Relaxed surfaces of Zr2PdSb3 (P-4m2)

Miller indices refer to the conventional cell with roughly a = 4.0 Å, c = 8.7 Å. A slab's termination, or an adsorbate's site, needn't be the most stable one. Unless it was free, the lattice is the bulk crystal's, which may come from another functional.

A (001) slab (1 Pd, 3 Sb and 2 Zr atoms), relaxed in r2SCAN:
6
Lattice="3.9491 0 0 0 3.9491 0 0 0 21.5938" pbc="T T F"
Sb 0 1.975 7.601
Zr 1.975 0 8.518
Pd 0 0 10.797
Sb 1.975 1.975 10.797
Zr 0 1.975 13.075
Sb 1.975 0 13.993

A (001) slab with H added as an adsorbate (1 H, 2 Pd, 6 Sb and 4 Zr atoms), relaxed in r2SCAN with the first 8 atoms held:
13
Lattice="3.9491 3.9491 0 -3.9491 3.9491 0 0 0 21.5938" pbc="T T F"
Sb 0 1.975 6.351
Sb 0 5.924 6.351
Zr -1.975 3.949 7.268
Zr 1.975 3.949 7.268
Pd 0 0 9.547
Sb -1.975 1.975 9.547
Sb 1.975 1.975 9.547
Pd 0 3.949 9.547
H 3.42 3.949 11.225
Zr 0.002 1.942 11.859
Zr 0.002 5.956 11.859
Sb -1.887 3.949 12.837
Sb 1.903 3.949 12.93

A (001) slab with H added as an adsorbate (1 H, 2 Pd, 6 Sb and 4 Zr atoms), relaxed in r2SCAN with the first 8 atoms held:
13
Lattice="3.9491 3.9491 0 -3.9491 3.9491 0 0 0 21.5938" pbc="T T F"
Sb 0 1.975 6.351
Sb 0 5.924 6.351
Zr -1.975 3.949 7.268
Zr 1.975 3.949 7.268
Pd 0 0 9.547
Sb -1.975 1.975 9.547
Sb 1.975 1.975 9.547
Pd 0 3.949 9.547
Zr 0 1.975 11.778
Zr 0 5.924 11.778
Sb -1.975 3.949 12.827
Sb 1.975 3.949 12.773
H -1.975 3.949 14.531

A (001) slab with S added as an adsorbate (2 Pd, 1 S, 6 Sb and 4 Zr atoms), relaxed in r2SCAN with the first 8 atoms held:
13
Lattice="3.9491 3.9491 0 -3.9491 3.9491 0 0 0 21.5938" pbc="T T F"
Sb 0 1.975 6.351
Sb 0 5.924 6.351
Zr -1.975 3.949 7.268
Zr 1.975 3.949 7.268
Pd 0 0 9.547
Sb -1.975 1.975 9.547
Sb 1.975 1.975 9.547
Pd 0 3.949 9.547
Zr 0.118 2.282 11.854
Zr 0.118 5.616 11.854
Sb 2.433 3.949 12.242
Sb -2.614 3.949 13.244
S -0.171 3.949 13.791

A (001) slab with S added as an adsorbate (2 Pd, 1 S, 6 Sb and 4 Zr atoms), relaxed in r2SCAN with the first 8 atoms held:
13
Lattice="3.9491 3.9491 0 -3.9491 3.9491 0 0 0 21.5938" pbc="T T F"
Sb 0 1.975 6.351
Sb 0 5.924 6.351
Zr -1.975 3.949 7.268
Zr 1.975 3.949 7.268
Pd 0 0 9.547
Sb -1.975 1.975 9.547
Sb 1.975 1.975 9.547
Pd 0 3.949 9.547
Zr 0 2.329 11.837
Zr 0 5.568 11.837
Sb -2.364 3.949 12.681
Sb 2.364 3.949 12.681
S 0 3.949 13.928

A (001) slab (2 Pd, 6 Sb and 4 Zr atoms), relaxed in r2SCAN with the first 8 atoms held:
12
Lattice="3.9491 3.9491 0 -3.9491 3.9491 0 0 0 21.5938" pbc="T T F"
Sb 0 1.975 6.351
Sb 0 5.924 6.351
Zr -1.975 3.949 7.268
Zr 1.975 3.949 7.268
Pd 0 0 9.547
Sb -1.975 1.975 9.547
Sb 1.975 1.975 9.547
Pd 0 3.949 9.547
Zr -0.001 1.975 11.818
Zr -0.001 5.923 11.818
Sb -1.976 3.949 12.739
Sb 1.975 3.949 12.735
